Relaxed structures: Pnma HfSi(110) on F-43m BN(110)

2 cells of HfSi(110) on 9 of BN(110), with [1-10] along [1-1-4]; the film is strained by +3.8% and −2.0% in the plane and −0.3% along its normal. The learned potential PET-MAD placed the film on the substrate, for up to three pairs of terminations. DFT then relaxed up to 6 Å on each side of the interface, with the rest of the substrate held and the rest of the film rigid, and the same atoms of each slab alone.

The strained slab of Pnma HfSi(110) alone (28 Hf and 28 Si atoms), relaxed in r2SCAN+rVV10:
56
Lattice="2.5531 7.2211 0 -10.2122 3.6106 0 0 0 25.6" pbc="T T F"
Si -4.189 3.116 7.162
Si -9.295 4.922 7.162
Hf -1.445 2.823 7.775
Hf -6.551 4.628 7.775
Hf 1.435 6.97 8.269
Si -0.886 8.404 8.331
Hf -3.671 8.775 8.27
Si -5.992 10.21 8.331
Si 0.576 4.499 8.685
Si -4.53 6.304 8.685
Hf -1.754 6.118 9.316
Hf -6.86 7.924 9.316
Hf -3.94 3.827 9.774
Hf -9.046 5.632 9.774
Si -1.201 3.682 10.213
Si -6.307 5.488 10.213
Si -2.279 8.654 10.49
Si -7.385 10.459 10.49
Hf -2.003 1.232 10.89
Hf -7.109 3.037 10.89
Hf 0.834 5.268 11.382
Hf -4.272 7.073 11.382
Si -1.403 6.865 11.846
Si -6.509 8.67 11.846
Si 0.036 2.832 12.123
Si -5.07 4.637 12.123
Hf -2.33 4.47 12.53
Hf -7.436 6.275 12.53
Hf -4.567 2.16 13.062
Hf -9.673 3.966 13.062
Si -1.834 2.002 13.474
Si -6.94 3.807 13.474
Si -2.952 6.992 13.745
Si -8.058 8.798 13.745
Hf -0.067 6.787 14.189
Hf -5.173 8.592 14.189
Hf 0.203 3.605 14.71
Hf -4.903 5.41 14.71
Si -2.062 5.213 15.09
Si -7.168 7.018 15.09
Si -0.597 1.161 15.372
Si -5.703 2.966 15.372
Hf -2.968 2.82 15.803
Hf -8.074 4.625 15.803
Hf -2.575 7.762 16.263
Hf -7.681 9.567 16.263
Si 0.203 7.58 16.889
Si -4.903 9.385 16.889
Si -3.43 5.448 17.233
Si -8.536 7.253 17.233
Hf -0.646 5.1 17.314
Hf -5.752 6.905 17.314
Hf -0.337 2.019 17.816
Hf -5.443 3.824 17.816
Si -2.674 3.53 18.431
Si -7.78 5.335 18.431

The interface (99 B, 28 Hf, 99 N and 28 Si atoms), relaxed in r2SCAN+rVV10:
254
Lattice="2.5531 7.2211 0 -10.2122 3.6106 0 0 0 38.4" pbc="T T F"
N -6.383 2.765 6.727
N -3.83 2.765 6.727
N -1.277 2.765 6.727
N -8.936 6.375 6.727
N -6.383 6.375 6.727
N -3.83 6.375 6.727
N -1.277 6.375 6.727
N 1.276 6.375 6.727
N -6.383 9.986 6.727
B -7.66 3.421 6.946
B -5.107 3.421 6.946
B -2.554 3.421 6.946
B 0 3.421 6.946
B -7.66 7.031 6.946
B -5.107 7.031 6.946
B -2.554 7.031 6.946
B -0.001 7.031 6.946
B -7.66 10.642 6.946
N -2.553 0.923 7.968
N 0 0.923 7.968
B -3.83 1.801 7.95
B -1.277 1.801 7.95
N -7.66 4.534 7.968
N -5.106 4.534 7.968
N -2.553 4.534 7.968
N 0 4.534 7.968
B -8.936 5.412 7.95
B -6.383 5.412 7.95
B -3.83 5.412 7.95
B -1.277 5.412 7.95
B 1.276 5.412 7.95
N -7.66 8.144 7.968
N -5.106 8.144 7.968
N -2.553 8.144 7.968
B -6.383 9.022 7.95
B -3.83 9.022 7.95
N -6.383 2.706 9.275
N -3.83 2.706 9.275
N -1.277 2.706 9.275
B -7.659 3.607 9.291
B -5.106 3.607 9.291
B -2.553 3.607 9.291
B 0 3.607 9.291
N -8.936 6.317 9.275
N -6.383 6.317 9.275
N -3.83 6.317 9.275
N -1.277 6.317 9.275
N 1.276 6.317 9.275
B -7.659 7.217 9.291
B -5.106 7.217 9.291
B -2.553 7.217 9.291
B 0 7.217 9.291
N -6.383 9.928 9.275
B -7.659 10.828 9.291
N -2.553 0.903 10.543
N 0 0.903 10.543
B -3.83 1.805 10.543
B -1.276 1.805 10.543
N -7.659 4.513 10.543
N -5.106 4.513 10.543
N -2.553 4.513 10.543
N 0 4.513 10.543
B -8.936 5.416 10.543
B -6.383 5.416 10.543
B -3.83 5.416 10.543
B -1.277 5.416 10.543
B 1.277 5.416 10.543
N -7.659 8.124 10.543
N -5.106 8.124 10.543
N -2.553 8.124 10.543
B -6.383 9.026 10.543
B -3.83 9.026 10.543
B 0 0 11.82
N -6.383 2.708 11.82
N -3.83 2.708 11.82
N -1.277 2.708 11.82
B -7.659 3.611 11.82
B -5.106 3.611 11.82
B -2.553 3.611 11.82
B 0 3.611 11.82
N -8.936 6.319 11.82
N -6.383 6.319 11.82
N -3.83 6.319 11.82
N -1.276 6.319 11.82
N 1.277 6.319 11.82
B -7.659 7.221 11.82
B -5.106 7.221 11.82
B -2.553 7.221 11.82
B 0 7.221 11.82
N -6.383 9.929 11.82
N -2.553 0.903 13.097
N 0 0.903 13.097
B -3.83 1.805 13.097
B -1.276 1.805 13.097
N -7.659 4.513 13.097
N -5.106 4.513 13.097
N -2.553 4.513 13.097
N 0 4.513 13.097
B -8.936 5.416 13.097
B -6.383 5.416 13.097
B -3.83 5.416 13.097
B -1.277 5.416 13.097
B 1.277 5.416 13.097
N -7.659 8.124 13.097
N -5.106 8.124 13.097
N -2.553 8.124 13.097
B -6.383 9.026 13.097
B -3.83 9.026 13.097
B 0 0 14.373
N -6.383 2.708 14.373
N -3.83 2.708 14.373
N -1.277 2.708 14.373
B -7.659 3.611 14.373
B -5.106 3.611 14.373
B -2.553 3.611 14.373
B 0 3.611 14.373
N -8.936 6.319 14.373
N -6.383 6.319 14.373
N -3.83 6.319 14.373
N -1.276 6.319 14.373
N 1.277 6.319 14.373
B -7.659 7.221 14.373
B -5.106 7.221 14.373
B -2.553 7.221 14.373
B 0 7.221 14.373
N -6.383 9.929 14.373
N -2.553 0.903 15.649
N 0 0.903 15.649
B -3.83 1.805 15.649
B -1.276 1.805 15.649
N -7.659 4.513 15.649
N -5.106 4.513 15.649
N -2.553 4.513 15.649
N 0 4.513 15.649
B -8.936 5.416 15.649
B -6.383 5.416 15.649
B -3.83 5.416 15.649
B -1.277 5.416 15.649
B 1.277 5.416 15.649
N -7.659 8.124 15.649
N -5.106 8.124 15.649
N -2.553 8.124 15.649
B -6.383 9.026 15.649
B -3.83 9.026 15.649
N -6.38 2.705 16.909
N -3.832 2.705 16.926
N -1.283 2.71 16.915
B -7.654 3.611 16.939
B -5.111 3.604 16.904
B -2.554 3.605 16.909
B 0.005 3.602 16.912
N -8.929 6.316 16.904
N -6.386 6.317 16.938
N -3.83 6.314 16.936
N -1.272 6.308 16.939
N 1.276 6.315 16.908
B -7.659 7.211 16.911
B -5.11 7.215 16.937
B -2.545 7.206 16.94
B -0.005 7.214 16.936
B 2.551 7.215 16.872
N -6.383 9.928 16.915
N -0.005 0.958 18.147
N -2.562 0.912 18.24
B -3.836 1.772 18.223
B -1.296 1.809 18.222
N -5.116 4.541 18.229
N -2.56 4.518 18.229
N 0.008 4.522 18.22
B -8.919 5.413 18.217
B -3.835 5.408 18.234
B 1.278 5.397 18.194
N -7.667 8.13 18.21
N -5.101 8.139 18.23
N -2.538 8.103 18.224
B -6.394 9.002 18.213
B -3.816 8.998 18.186
N -7.654 4.518 18.256
B -6.398 5.429 18.285
B -1.262 5.397 18.256
B -7.648 10.702 19.081
B -2.549 3.443 19.279
B 0.013 3.45 19.306
B -5.101 3.47 19.251
B -7.688 7.076 19.334
N -6.349 2.711 19.397
N -8.948 6.327 19.419
N 1.312 6.386 19.379
N -6.458 9.987 19.415
N -3.851 2.753 19.486
N -1.278 2.77 19.451
B -7.666 3.509 19.481
N -3.839 6.3 19.477
N -1.242 6.265 19.51
N -6.403 6.42 19.513
B -2.503 7.088 19.521
B 0.002 7.141 19.496
B -5.114 7.179 19.466
Hf -3.093 8.821 21.157
Si -2.688 1.189 21.431
Si -4.018 6.129 21.386
Hf 2.141 6.501 21.353
Si -7.907 3.341 21.622
Si 1.085 4.246 21.752
Hf -1.159 5.986 21.898
Hf -6.149 7.7 22.066
Hf -0.826 2.677 22.669
Si -3.083 4.282 22.724
Hf -5.844 4.614 22.794
Si -8.177 6.052 22.936
Si 0.866 7.492 23.402
Si -4.192 9.37 23.428
Hf -3.954 1.955 23.793
Hf -9.134 3.745 23.887
Hf -3.673 6.856 24.228
Hf 1.431 5.046 24.336
Si -0.971 6.643 24.664
Si -6.033 8.471 24.693
Si 0.545 2.655 25.007
Si -4.493 4.465 25.017
Hf -1.73 4.238 25.368
Hf -6.826 6.057 25.402
Hf -1.446 1.07 25.932
Hf -6.527 2.894 25.948
Si -3.653 2.656 26.361
Si -8.764 4.487 26.392
Si 0.311 5.839 26.647
Si -4.795 7.645 26.647
Hf -2.055 7.467 27.034
Hf -7.161 9.272 27.034
Hf 0.853 3.386 27.601
Hf -4.254 5.192 27.601
Si -1.494 5.01 28.002
Si -6.6 6.816 28.002
Si -0.071 0.999 28.235
Si -5.177 2.805 28.235
Hf -2.284 2.587 28.702
Hf -7.39 4.392 28.702
Hf 0.534 6.642 29.188
Hf -4.572 8.447 29.188
Si -1.737 8.237 29.572
Si -6.843 10.043 29.572
Si -0.258 4.259 30.093
Si -5.364 6.064 30.093
Hf -2.607 5.851 30.296
Hf -7.713 7.656 30.296
Hf 0.276 1.719 30.746
Hf -4.83 3.524 30.746
Si -2.105 3.397 31.381
Si -7.211 5.202 31.381
Si 2.074 6.498 31.623
Si -3.032 8.303 31.623
Hf -0.25 8.121 31.697
Hf -5.356 9.926 31.697

The strained slab of Pnma HfSi(110) alone (28 Hf and 28 Si atoms), relaxed in r2SCAN+rVV10:
56
Lattice="2.5531 7.2211 0 -10.2122 3.6106 0 0 0 24" pbc="T T F"
Hf 2.226 7.003 6.787
Hf -2.88 8.808 6.787
Si -2.57 1.411 6.852
Si -7.677 3.216 6.852
Si 1.213 4.637 7.09
Si -3.893 6.442 7.09
Hf -0.964 6.246 7.719
Hf -6.071 8.051 7.719
Hf -0.718 3.023 8.191
Hf -5.824 4.828 8.191
Si -2.99 4.596 8.371
Si -8.097 6.402 8.371
Si -1.537 0.624 8.915
Si -6.643 2.429 8.915
Hf -3.874 2.245 9.281
Hf -8.98 4.05 9.281
Hf 1.572 5.361 9.786
Hf -3.534 7.166 9.786
Si -0.793 6.993 10.237
Si -5.899 8.798 10.237
Si 0.688 2.972 10.494
Si -4.419 4.777 10.494
Hf -1.595 4.564 10.9
Hf -6.702 6.369 10.9
Hf -1.288 1.381 11.438
Hf -6.394 3.186 11.438
Si -3.521 2.967 11.855
Si -8.627 4.773 11.855
Si 0.45 6.145 12.151
Si -4.656 7.95 12.151
Hf -1.916 7.772 12.538
Hf -7.022 9.578 12.538
Hf 0.992 3.692 13.105
Hf -4.114 5.497 13.105
Si -1.355 5.316 13.506
Si -6.461 7.121 13.506
Si 0.068 1.305 13.739
Si -5.038 3.11 13.739
Hf -2.144 2.893 14.206
Hf -7.25 4.698 14.206
Hf 0.673 6.948 14.692
Hf -4.433 8.753 14.692
Si -1.598 8.543 15.076
Si -6.704 10.348 15.076
Si -0.119 4.564 15.598
Si -5.225 6.37 15.598
Hf -2.468 6.157 15.8
Hf -7.574 7.962 15.8
Hf 0.415 2.024 16.25
Hf -4.691 3.83 16.25
Si -1.966 3.703 16.885
Si -7.072 5.508 16.885
Si 2.214 6.803 17.127
Si -2.893 8.608 17.127
Hf -2.664 1.205 17.201
Hf -7.77 3.011 17.201
